Relaxed point defects in Zr3Si (P42/n)

Each is one defect in a periodic cell, named by the atoms that it adds and removes. Nearby atoms may have rearranged, and its site needn't be the most stable one. Unless it was free, the lattice is the bulk crystal's, which may come from another functional.

One interstitial H atom (HSi16Zr48), relaxed in r2SCAN with the lattice free:
65
Lattice="-0.0018 -0.002 10.8984 11.0204 -0.0007 5.4473 -0.0006 11.034 5.4472" pbc="T T T"
Zr 3.061 1.24 2.558
Si 0.492 2.289 2.922
Zr 5.889 0.778 4.127
Si 3.226 0.494 5.21
Si 2.287 5.019 5.235
Zr 1.243 2.449 5.594
Zr 4.274 3.061 5.594
Zr 3.658 7.075 6.63
Zr 1.848 9.467 6.631
Zr 0.369 6.297 6.751
Zr 10.24 0.37 6.857
Zr 6.289 5.14 6.856
Zr 7.068 1.847 6.98
Zr 9.457 3.665 6.98
Zr 3.063 1.237 8.016
Zr 2.445 4.303 8.009
Si 6.005 7.807 7.961
Zr 8.574 6.751 8.316
Si 0.504 2.293 8.369
Si 5.01 3.223 8.37
Zr 1.56 7.365 9.354
Zr 3.949 9.173 9.354
Zr 4.737 5.887 9.479
Zr 0.78 10.657 9.476
Zr 5.902 0.793 9.598
Zr 10.644 4.728 9.583
Zr 9.174 1.562 9.713
Zr 7.358 3.948 9.704
Si 3.22 0.49 10.683
Si 2.288 5.021 10.685
Zr 6.746 7.966 10.74
Zr 9.78 8.574 10.748
Zr 1.233 2.451 11.041
Zr 4.271 3.062 11.038
Si 8.729 6.003 11.095
Si 7.802 10.538 11.089
Zr 3.662 7.068 12.074
Zr 1.85 9.453 12.07
Zr 0.374 6.297 12.202
Zr 5.148 10.267 12.189
Zr 10.259 0.367 12.307
Zr 6.284 5.141 12.305
Zr 7.076 1.848 12.435
Zr 9.466 3.662 12.425
H 3.382 10.264 13.22
Si 5.997 7.814 13.411
Si 10.523 8.74 13.415
Zr 2.448 4.275 13.463
Si 5.017 3.222 13.819
Zr 8.566 6.75 13.763
Zr 7.955 9.799 13.764
Zr 1.553 7.357 14.804
Zr 4.733 5.888 14.925
Zr 3.955 9.156 14.859
Zr 10.647 4.738 15.03
Zr 0.747 10.667 14.952
Zr 9.177 1.561 15.154
Zr 7.364 3.948 15.152
Zr 6.744 7.971 16.189
Zr 9.784 8.575 16.195
Si 8.729 6.006 16.544
Si 7.808 10.539 16.548
Zr 5.139 10.251 17.65
Si 10.529 8.742 18.865
Zr 7.963 9.793 19.215
